Relaxed structures: P63mc InN(0001)A on P21/m V2O5(001)

4 cells of InN(0001)A on 2 of V2O5(001), with [2-1-10] along [010]; the film is strained by +1.9% and +0.2% in the plane and −0.8% along its normal. The learned potential PET-MAD placed the film on the substrate, for up to three pairs of terminations. DFT then relaxed up to 6 Å on each side of the interface, with the rest of the substrate held and the rest of the film rigid, and the same atoms of each slab alone.

The interface (32 In, 32 N, 60 O and 24 V atoms), relaxed in r2SCAN+rVV10:
148
Lattice="-7.0981 0 0 -3.549 -6.2482 0 0 0 56" pbc="T T F"
O -7.982 -4.368 6.704
O -4.433 -4.368 6.704
O -4.438 -0.365 8.085
O -0.889 -0.365 8.085
V -7.984 -4.764 8.208
V -4.435 -4.764 8.208
O -9.762 -4.739 8.82
O -6.213 -4.739 8.82
O -7.988 -2.866 8.95
O -4.439 -2.866 8.95
V -4.439 -1.341 9.506
V -0.89 -1.341 9.506
O -6.213 -1.039 9.967
O -2.664 -1.039 9.967
O -7.989 -5.428 10.448
O -4.439 -5.428 10.448
V -9.764 -5.114 10.894
V -6.215 -5.114 10.894
O -6.213 -3.585 11.423
O -2.664 -3.585 11.423
O -7.988 -1.719 11.595
O -4.439 -1.719 11.595
V -6.214 -1.681 12.199
V -2.665 -1.681 12.199
O -9.76 -6.097 12.325
O -6.211 -6.097 12.325
O -7.985 -4.295 13.696
O -4.436 -4.295 13.696
O -6.211 -2.102 13.706
O -2.662 -2.102 13.706
O -4.436 -0.3 15.077
O -0.887 -0.3 15.077
V -7.985 -4.694 15.221
V -4.436 -4.694 15.221
O -9.76 -4.689 15.821
O -6.211 -4.689 15.821
O -7.985 -2.823 15.975
O -4.436 -2.823 15.975
V -4.436 -1.274 16.506
V -0.887 -1.274 16.506
O -6.211 -0.961 16.977
O -2.662 -0.961 16.977
O -7.985 -5.398 17.421
O -4.436 -5.398 17.421
V -9.76 -5.086 17.892
V -6.211 -5.086 17.892
O -6.211 -3.537 18.423
O -2.662 -3.537 18.423
O -7.985 -1.671 18.577
O -4.436 -1.671 18.577
V -6.211 -1.665 19.177
V -2.662 -1.665 19.177
O -9.76 -6.059 19.322
O -6.211 -6.059 19.322
O -7.985 -4.258 20.692
O -4.436 -4.258 20.692
O -6.211 -2.064 20.703
O -2.662 -2.064 20.703
O -0.842 -0.256 22.047
O -4.457 -0.256 22.066
V -7.975 -4.58 22.218
V -4.434 -4.583 22.219
O -6.203 -4.658 22.764
O -2.647 -4.635 22.873
O -7.931 -2.754 22.924
O -4.468 -2.757 22.943
V -4.417 -1.2 23.446
V -0.883 -1.198 23.43
O -2.65 -1 23.975
O -6.199 -0.883 24.07
O -7.92 -5.376 24.407
O -4.484 -5.402 24.365
V -9.762 -5.189 24.898
V -6.2 -5.061 24.951
O -6.16 -3.519 25.442
O -2.703 -3.573 25.452
O -8.004 -1.714 25.49
O -4.388 -1.649 25.528
V -2.648 -1.845 25.909
V -6.21 -1.449 26.043
O -6.186 -6.007 26.436
O -3.442 -5.952 26.585
N -9.147 -5.938 26.643
O -6.176 -2.093 27.624
O -2.556 -2.067 27.625
In -6.038 -6.173 28.731
In -7.818 -2.916 28.947
In -9.547 -6.134 28.996
In -4.272 -2.936 28.952
N -6.038 -4.117 29.482
N -2.482 -4.059 29.549
N -4.229 -0.886 29.605
N -0.726 -0.846 29.586
In -6.028 -4.065 31.686
In -2.476 -4.036 31.739
In -0.716 -0.89 31.746
In -4.24 -0.902 31.763
N -9.575 -6.1 32.387
N -6.028 -6.097 32.407
N -7.789 -2.979 32.359
N -4.264 -2.989 32.363
In -9.576 -6.108 34.556
In -6.027 -6.108 34.556
In -7.801 -2.984 34.556
In -4.252 -2.984 34.556
N -6.027 -4.039 35.222
N -2.478 -4.039 35.222
N -4.253 -0.915 35.222
N -0.704 -0.915 35.222
In -6.027 -4.035 37.394
In -2.478 -4.035 37.394
In -4.252 -0.911 37.394
In -0.703 -0.911 37.394
N -9.575 -6.104 38.06
N -6.026 -6.104 38.06
N -7.801 -2.979 38.06
N -4.252 -2.979 38.06
In -9.576 -6.108 40.232
In -6.027 -6.108 40.232
In -7.801 -2.984 40.232
In -4.252 -2.984 40.232
N -6.027 -4.039 40.898
N -2.478 -4.039 40.898
N -4.253 -0.915 40.898
N -0.704 -0.915 40.898
In -6.027 -4.035 43.069
In -2.478 -4.035 43.069
In -4.252 -0.911 43.069
In -0.703 -0.911 43.069
N -9.575 -6.104 43.735
N -6.026 -6.104 43.735
N -7.801 -2.979 43.735
N -4.252 -2.979 43.735
In -9.576 -6.106 45.885
In -6.027 -6.084 45.907
In -7.78 -2.994 45.906
In -4.273 -2.994 45.905
N -6.027 -4.04 46.527
N -2.478 -4.057 46.557
N -4.269 -0.906 46.556
N -0.687 -0.905 46.556
In -6.029 -4.031 48.748
In -2.48 -3.78 48.708
In -4.062 -1.02 48.712
In -0.902 -1.025 48.714
N -6.031 -6.066 49.275
N -7.769 -2.99 49.292
N -4.291 -2.987 49.289

The strained slab of P63mc InN(0001)A alone (32 In and 32 N atoms), relaxed in r2SCAN+rVV10:
64
Lattice="-7.0981 0 0 -3.549 -6.2482 0 0 0 35.84" pbc="T T F"
N -7.763 -5.042 7.042
In -9.383 -5.983 8.199
In -6.144 -5.984 8.198
In -7.763 -3.158 8.198
N -0.665 -0.886 8.661
In -4.214 -2.941 8.829
N -5.967 -3.998 9.123
N -2.462 -3.997 9.123
N -4.214 -0.895 9.12
In -0.666 -0.877 10.979
In -6.012 -4.015 11.273
In -2.417 -4.015 11.273
In -4.215 -0.849 11.272
N -9.582 -6.094 11.844
N -5.946 -6.094 11.843
N -7.764 -2.896 11.843
N -4.215 -2.944 11.865
In -9.538 -6.074 14.024
In -5.989 -6.074 14.024
In -7.764 -2.95 14.024
In -4.215 -2.95 14.024
N -5.99 -4.005 14.69
N -2.441 -4.005 14.69
N -4.215 -0.881 14.69
N -0.666 -0.881 14.69
In -5.989 -4.001 16.862
In -2.44 -4.001 16.862
In -4.215 -0.877 16.862
In -0.666 -0.877 16.862
N -9.538 -6.07 17.528
N -5.989 -6.07 17.528
N -7.764 -2.946 17.528
N -4.214 -2.946 17.528
In -9.538 -6.074 19.699
In -5.989 -6.074 19.699
In -7.764 -2.95 19.699
In -4.215 -2.95 19.699
N -5.99 -4.005 20.366
N -2.441 -4.005 20.366
N -4.215 -0.881 20.366
N -0.666 -0.881 20.366
In -5.989 -4.001 22.537
In -2.44 -4.001 22.537
In -4.215 -0.877 22.537
In -0.666 -0.877 22.537
N -9.538 -6.07 23.203
N -5.989 -6.07 23.203
N -7.764 -2.946 23.203
N -4.214 -2.946 23.203
In -9.539 -6.072 25.352
In -5.989 -6.05 25.375
In -7.743 -2.96 25.373
In -4.236 -2.96 25.373
N -5.989 -4.006 25.995
N -2.44 -4.023 26.025
N -4.232 -0.872 26.023
N -0.65 -0.872 26.024
In -5.992 -3.997 28.216
In -2.443 -3.746 28.175
In -4.024 -0.986 28.18
In -0.864 -0.991 28.182
N -5.993 -6.032 28.743
N -7.731 -2.957 28.76
N -4.254 -2.953 28.756

The interface (32 In, 32 N, 60 O and 24 V atoms), relaxed in r2SCAN+rVV10:
148
Lattice="-7.0981 0 0 -3.549 -6.2482 0 0 0 60.48" pbc="T T F"
O -7.982 -4.368 7.397
O -4.433 -4.368 7.397
O -4.438 -0.365 8.779
O -0.889 -0.365 8.779
V -7.984 -4.764 8.901
V -4.435 -4.764 8.901
O -9.762 -4.739 9.513
O -6.213 -4.739 9.513
O -7.988 -2.866 9.643
O -4.439 -2.866 9.643
V -4.439 -1.341 10.199
V -0.89 -1.341 10.199
O -6.213 -1.039 10.66
O -2.664 -1.039 10.66
O -7.989 -5.428 11.141
O -4.439 -5.428 11.141
V -9.764 -5.114 11.587
V -6.215 -5.114 11.587
O -6.213 -3.585 12.116
O -2.664 -3.585 12.116
O -7.988 -1.719 12.288
O -4.439 -1.719 12.288
V -6.214 -1.681 12.892
V -2.665 -1.681 12.892
O -9.76 -6.097 13.018
O -6.211 -6.097 13.018
O -7.985 -4.295 14.389
O -4.436 -4.295 14.389
O -6.211 -2.102 14.399
O -2.662 -2.102 14.399
O -4.436 -0.3 15.77
O -0.887 -0.3 15.77
V -7.985 -4.694 15.914
V -4.436 -4.694 15.914
O -9.76 -4.689 16.514
O -6.211 -4.689 16.514
O -7.985 -2.823 16.668
O -4.436 -2.823 16.668
V -4.436 -1.274 17.199
V -0.887 -1.274 17.199
O -6.211 -0.961 17.671
O -2.662 -0.961 17.671
O -7.985 -5.398 18.114
O -4.436 -5.398 18.114
V -9.76 -5.086 18.585
V -6.211 -5.086 18.585
O -6.211 -3.537 19.116
O -2.662 -3.537 19.116
O -7.985 -1.671 19.27
O -4.436 -1.671 19.27
V -6.211 -1.665 19.87
V -2.662 -1.665 19.87
O -9.76 -6.059 20.015
O -6.211 -6.059 20.015
O -7.985 -4.258 21.385
O -4.436 -4.258 21.385
O -6.211 -2.064 21.396
O -2.662 -2.064 21.396
O -4.438 -0.233 22.797
O -0.889 -0.233 22.802
V -7.986 -4.602 22.905
V -4.437 -4.601 22.905
O -6.211 -4.625 23.514
O -2.664 -4.625 23.514
O -7.987 -2.752 23.66
O -4.438 -2.752 23.656
V -4.438 -1.208 24.192
V -0.889 -1.208 24.195
O -6.213 -0.921 24.708
O -2.663 -0.921 24.707
O -7.987 -5.317 25.14
O -4.437 -5.313 25.157
V -9.757 -4.972 25.554
V -6.212 -4.972 25.554
O -6.22 -3.453 26.127
O -2.652 -3.453 26.127
O -4.438 -1.574 26.27
O -0.889 -1.557 26.287
V -6.215 -1.521 26.83
V -2.671 -1.521 26.829
O -9.743 -5.976 27.02
O -6.231 -5.976 27.02
O -6.197 -1.983 28.39
O -2.689 -1.983 28.39
In -6.231 -2.092 30.553
In -2.662 -2.09 30.552
In -7.995 -5.208 30.672
N -6.28 -4.116 31.095
N -2.61 -4.114 31.096
N -0.897 -1.139 31.13
N -4.447 -1.036 31.081
In -6.195 -4.173 33.241
In -2.698 -4.172 33.241
In -0.897 -1.023 33.248
In -4.446 -1.047 33.321
N -7.995 -5.219 33.916
N -4.446 -5.223 33.947
N -6.22 -2.101 33.93
N -2.673 -2.1 33.93
In -7.995 -5.218 36.1
In -4.446 -5.218 36.1
In -6.221 -2.094 36.1
In -2.672 -2.094 36.1
N -6.221 -4.162 36.766
N -2.671 -4.162 36.766
N -4.446 -1.038 36.766
N -0.897 -1.038 36.766
In -6.221 -4.166 38.938
In -2.672 -4.166 38.938
In -4.446 -1.042 38.938
In -0.897 -1.042 38.938
N -7.996 -5.222 39.604
N -4.447 -5.222 39.604
N -6.221 -2.098 39.604
N -2.672 -2.098 39.604
In -7.995 -5.218 41.776
In -4.446 -5.218 41.776
In -6.221 -2.094 41.776
In -2.672 -2.094 41.776
N -6.221 -4.162 42.442
N -2.671 -4.162 42.442
N -4.446 -1.038 42.442
N -0.897 -1.038 42.442
In -6.221 -4.166 44.613
In -2.672 -4.166 44.613
In -4.446 -1.042 44.613
In -0.897 -1.042 44.613
N -7.996 -5.222 45.279
N -4.447 -5.222 45.279
N -6.221 -2.098 45.279
N -2.672 -2.098 45.279
In -4.447 -5.215 47.438
In -7.996 -5.219 47.473
In -6.219 -2.09 47.474
In -2.676 -2.091 47.474
N -6.211 -4.166 48.054
N -2.683 -4.166 48.055
N -4.447 -1.035 48.061
N -0.898 -1.023 48.052
In -6.235 -4.156 50.257
In -2.657 -4.155 50.259
In -0.897 -1.053 50.255
In -4.446 -1.039 50.302
N -7.995 -5.224 50.672
N -6.218 -2.095 50.665
N -2.673 -2.094 50.669
N -4.446 -5.219 50.915
In -4.453 -5.233 53.105

The strained slab of P63mc InN(0001)A alone (32 In and 32 N atoms), relaxed in r2SCAN+rVV10:
64
Lattice="-7.0981 0 0 -3.549 -6.2482 0 0 0 35.84" pbc="T T F"
In -7.998 -5.172 6.742
In -6.268 -2.115 6.745
In -2.629 -2.117 6.745
N -6.208 -4.165 7.048
N -2.69 -4.166 7.048
N -4.448 -1.037 7.047
N -0.9 -1.016 7.047
In -6.184 -4.185 9.213
In -2.713 -4.185 9.212
In -0.9 -0.993 9.213
In -4.448 -1.038 9.332
N -7.998 -5.211 9.884
N -4.449 -5.219 9.933
N -6.23 -2.097 9.885
N -2.668 -2.098 9.885
In -7.998 -5.215 12.074
In -4.449 -5.215 12.074
In -6.223 -2.091 12.074
In -2.674 -2.091 12.074
N -6.223 -4.159 12.74
N -2.674 -4.159 12.74
N -4.449 -1.035 12.74
N -0.899 -1.035 12.74
In -6.224 -4.163 14.912
In -2.675 -4.163 14.912
In -4.449 -1.039 14.912
In -0.9 -1.039 14.912
N -7.999 -5.219 15.578
N -4.45 -5.219 15.578
N -6.224 -2.095 15.578
N -2.675 -2.095 15.578
In -7.998 -5.215 17.749
In -4.449 -5.215 17.749
In -6.223 -2.091 17.749
In -2.674 -2.091 17.749
N -6.223 -4.159 18.415
N -2.674 -4.159 18.415
N -4.449 -1.035 18.415
N -0.899 -1.035 18.415
In -6.224 -4.163 20.587
In -2.675 -4.163 20.587
In -4.449 -1.039 20.587
In -0.9 -1.039 20.587
N -7.999 -5.219 21.253
N -4.45 -5.219 21.253
N -6.224 -2.095 21.253
N -2.675 -2.095 21.253
In -7.999 -5.216 23.447
In -4.45 -5.213 23.412
In -6.222 -2.088 23.448
In -2.678 -2.088 23.448
N -6.214 -4.163 24.028
N -2.685 -4.163 24.029
N -4.45 -1.033 24.035
N -0.901 -1.02 24.026
In -6.237 -4.153 26.231
In -2.66 -4.153 26.233
In -0.899 -1.051 26.229
In -4.449 -1.036 26.275
N -7.998 -5.221 26.646
N -6.22 -2.092 26.639
N -2.676 -2.091 26.643
N -4.448 -5.216 26.889
In -4.455 -5.231 29.079
